Relaxed structures: Fdd2 PdF4(010) on P63mc ZnO(10-10)

2 cells of PdF4(010) on 3 of ZnO(10-10), with [101] along [0001]; the film is strained by +3.1% and −3.7% in the plane and +0.4% along its normal. The learned potential PET-MAD placed the film on the substrate, for up to three pairs of terminations. DFT then relaxed up to 6 Å on each side of the interface, with the rest of the substrate held and the rest of the film rigid, and the same atoms of each slab alone.

The interface (80 F, 48 O, 20 Pd and 48 Zn atoms), relaxed in r2SCAN+rVV10:
196
Lattice="0 5.2019 0 -9.6961 0 0 0 0 60.48" pbc="T T F"
O -8.083 3.217 7.217
O -4.851 3.217 7.217
O -1.619 3.217 7.217
Zn -8.087 5.027 7.541
Zn -4.855 5.027 7.541
Zn -1.623 5.027 7.541
Zn -6.467 2.608 8.019
Zn -3.235 2.608 8.019
Zn -0.003 2.608 8.019
O -6.471 0.644 8.146
O -3.239 0.644 8.146
O -0.007 0.644 8.146
O -6.465 3.235 9.975
O -3.233 3.235 9.975
O -0.001 3.235 9.975
Zn -6.465 5.194 10.048
Zn -3.233 5.194 10.048
Zn -0.001 5.194 10.048
O -8.081 0.644 10.925
O -4.849 0.644 10.925
O -1.617 0.644 10.925
Zn -8.081 2.624 10.893
Zn -4.849 2.624 10.893
Zn -1.617 2.624 10.893
Zn -8.08 0.002 12.779
Zn -4.848 0.002 12.779
Zn -1.616 0.002 12.779
O -8.08 3.228 12.779
O -4.848 3.228 12.779
O -1.616 3.228 12.779
O -6.464 0.627 13.712
O -3.232 0.627 13.712
O 0 0.627 13.712
Zn -6.464 2.603 13.712
Zn -3.232 2.603 13.712
Zn 0 2.603 13.712
Zn -6.464 0.002 15.578
Zn -3.232 0.002 15.578
Zn 0 0.002 15.578
O -6.464 3.228 15.578
O -3.232 3.228 15.578
O 0 3.228 15.578
O -8.08 0.627 16.511
O -4.848 0.627 16.511
O -1.616 0.627 16.511
Zn -8.08 2.603 16.511
Zn -4.848 2.603 16.511
Zn -1.616 2.603 16.511
Zn -8.08 0.002 18.377
Zn -4.848 0.002 18.377
Zn -1.616 0.002 18.377
O -8.08 3.228 18.377
O -4.848 3.228 18.377
O -1.616 3.228 18.377
O -6.464 0.627 19.31
O -3.232 0.627 19.31
O 0 0.627 19.31
Zn -6.464 2.603 19.31
Zn -3.232 2.603 19.31
Zn 0 2.603 19.31
Zn -6.464 0.002 21.176
Zn -3.232 0.002 21.176
Zn 0 0.002 21.176
O -6.464 3.228 21.176
O -3.232 3.228 21.176
O 0 3.228 21.176
O -8.08 0.627 22.109
O -4.848 0.627 22.109
O -1.616 0.627 22.109
Zn -8.08 2.603 22.109
Zn -4.848 2.603 22.109
Zn -1.616 2.603 22.109
Zn -4.819 0.01 23.981
O -8.047 3.219 23.986
O -4.827 3.237 23.975
O -1.651 3.216 23.974
Zn -8.081 5.193 23.969
Zn -1.633 5.182 23.962
O -3.207 0.64 24.842
O -0.014 0.634 24.792
O -6.462 0.655 24.772
Zn -0.01 2.589 24.852
Zn -6.409 2.61 24.956
Zn -3.258 2.598 25
Zn -6.443 0.086 26.722
Zn -0.039 0.062 26.741
O -0.014 3.325 26.677
Zn -3.22 0.077 26.832
O -3.263 3.341 26.829
O -6.382 3.361 26.825
O -4.853 0.97 27.071
O -8.09 0.76 27.236
O -1.597 0.829 27.412
Zn -8.052 2.633 27.451
Zn -1.6 2.676 27.645
Zn -4.838 2.659 27.932
F -3.818 0.012 29.07
F -6.331 1.67 29.236
F -8.702 2.892 29.296
F -1.464 3.765 29.251
F -3.916 2.766 29.739
F -8.614 0.332 30.119
Pd -2.912 4.301 30.452
Pd -7.706 1.889 30.584
F -1.918 0.756 30.986
F -6.713 3.579 30.97
F -4.354 4.881 31.678
F -9.164 2.292 31.839
F -6.647 1.006 31.949
F -1.96 3.431 31.946
Pd -1.223 1.714 32.623
Pd -6.059 4.427 32.632
F -0.516 0.154 33.311
F -5.38 2.843 33.299
F -3.034 1.428 33.457
F -7.865 4.078 33.488
F -5.441 0.212 34.206
F -7.894 1.49 34.188
F -0.588 2.767 34.195
F -3.063 4.089 34.182
Pd -3.632 0.429 35.022
Pd -8.48 3.03 35.022
F -2.024 0.777 35.873
F -4.369 2.072 35.907
F -6.872 3.378 35.873
F -9.217 4.673 35.907
F -9.215 2.069 36.544
F -4.367 4.67 36.544
F -6.871 0.766 36.591
F -2.023 3.366 36.591
Pd -8.482 0.428 37.431
Pd -3.633 3.029 37.431
F -0.625 0.211 38.25
F -3.123 1.482 38.298
F -5.473 2.812 38.25
F -7.971 4.082 38.298
F -5.562 0.177 38.891
F -7.894 1.506 38.94
F -0.714 2.778 38.891
F -3.046 4.107 38.94
Pd -6.056 1.73 39.761
Pd -1.208 4.33 39.761
F -1.945 0.771 40.647
F -4.448 2.077 40.612
F -6.793 3.372 40.647
F -9.296 4.678 40.612
F -6.791 0.769 41.284
F -9.295 2.066 41.331
F -1.943 3.37 41.284
F -4.447 4.667 41.331
Pd -1.209 1.728 42.171
Pd -6.057 4.329 42.171
F -0.699 0.181 43.038
F -3.049 1.512 42.99
F -5.547 2.782 43.038
F -7.897 4.112 42.99
F -7.986 1.477 43.631
F -3.138 4.078 43.631
F -5.47 0.206 43.68
F -0.622 2.807 43.68
Pd -3.632 0.429 44.501
Pd -8.48 3.03 44.501
F -2.024 0.777 45.352
F -4.369 2.072 45.387
F -6.872 3.378 45.352
F -9.217 4.673 45.387
F -9.215 2.069 46.024
F -4.367 4.67 46.024
F -6.871 0.766 46.071
F -2.023 3.366 46.071
Pd -8.482 0.428 46.911
Pd -3.633 3.029 46.911
F -0.616 0.163 47.722
F -3.064 1.482 47.731
F -5.464 2.764 47.722
F -7.912 4.083 47.731
F -7.897 1.487 48.435
F -3.049 4.088 48.435
F -5.474 0.153 48.507
F -0.626 2.754 48.507
Pd -6.068 1.734 49.259
Pd -1.22 4.335 49.259
F -1.957 0.782 50.072
F -4.458 2.042 50.119
F -6.805 3.383 50.072
F -9.306 4.642 50.119
F -6.847 0.817 50.783
F -1.999 3.418 50.783
F -9.348 2.017 51.17
F -4.5 4.618 51.17
Pd -1.389 1.752 51.708
Pd -6.237 4.353 51.708
F -1.043 0.176 52.589
F -5.891 2.777 52.589
F -6.039 0.111 53.27
F -1.191 2.712 53.27

The strained slab of Fdd2 PdF4(010) alone (80 F and 20 Pd atoms), relaxed in r2SCAN+rVV10:
100
Lattice="0 5.2019 0 -9.6961 0 0 0 0 38.4" pbc="T T F"
F -3.753 0.104 7.21
F -8.601 2.706 7.209
F -6.311 1.334 7.489
F -1.463 3.934 7.489
F -8.68 0.235 8.134
F -3.832 2.836 8.135
Pd -7.749 1.765 8.541
Pd -2.901 4.366 8.541
F -1.851 0.911 8.974
F -6.699 3.512 8.974
F -9.233 2.377 9.783
F -4.385 4.979 9.783
F -6.811 0.881 10.059
F -1.964 3.482 10.06
Pd -1.188 1.758 10.582
Pd -6.037 4.359 10.582
F -0.439 0.167 11.187
F -5.287 2.767 11.186
F -2.965 1.412 11.418
F -7.813 4.013 11.418
F -5.425 0.126 12.176
F -7.881 1.461 12.18
F -0.577 2.727 12.176
F -3.033 4.062 12.179
Pd -3.602 0.414 12.979
Pd -8.45 3.015 12.979
F -1.994 0.762 13.83
F -6.843 3.363 13.83
F -4.339 2.057 13.865
F -9.187 4.658 13.865
F -6.841 0.751 14.549
F -9.185 2.054 14.502
F -1.993 3.352 14.549
F -4.337 4.655 14.502
Pd -8.452 0.413 15.389
Pd -3.603 3.014 15.389
F -0.595 0.196 16.208
F -5.443 2.797 16.208
F -3.093 1.467 16.255
F -7.941 4.068 16.255
F -5.532 0.162 16.848
F -0.684 2.763 16.848
F -7.864 1.491 16.897
F -3.016 4.092 16.897
Pd -6.026 1.715 17.719
Pd -1.178 4.316 17.719
F -1.915 0.757 18.605
F -4.418 2.062 18.57
F -6.763 3.358 18.605
F -9.267 4.663 18.57
F -6.761 0.754 19.241
F -1.913 3.355 19.241
F -9.265 2.051 19.289
F -4.417 4.652 19.289
Pd -1.179 1.714 20.129
Pd -6.027 4.314 20.129
F -3.019 1.497 20.947
F -7.867 4.098 20.947
F -0.669 0.166 20.995
F -5.517 2.767 20.995
F -5.44 0.191 21.637
F -7.956 1.462 21.588
F -0.592 2.792 21.637
F -3.108 4.063 21.588
Pd -3.602 0.414 22.458
Pd -8.45 3.015 22.458
F -1.994 0.762 23.309
F -4.339 2.057 23.344
F -6.843 3.363 23.309
F -9.187 4.658 23.344
F -6.841 0.751 24.028
F -9.185 2.054 23.981
F -1.993 3.352 24.028
F -4.337 4.655 23.981
Pd -8.452 0.413 24.868
Pd -3.603 3.014 24.868
F -0.586 0.148 25.68
F -3.034 1.468 25.689
F -5.434 2.749 25.68
F -7.882 4.069 25.689
F -7.867 1.472 26.392
F -3.019 4.073 26.392
F -5.444 0.138 26.465
F -0.596 2.739 26.465
Pd -6.038 1.719 27.216
Pd -1.19 4.32 27.216
F -1.927 0.767 28.029
F -6.775 3.368 28.029
F -4.428 2.027 28.076
F -9.277 4.628 28.076
F -6.817 0.802 28.741
F -1.97 3.403 28.741
F -9.318 2.002 29.127
F -4.47 4.603 29.127
Pd -1.359 1.738 29.666
Pd -6.208 4.338 29.666
F -1.014 0.161 30.546
F -5.862 2.762 30.546
F -6.009 0.096 31.227
F -1.161 2.697 31.227
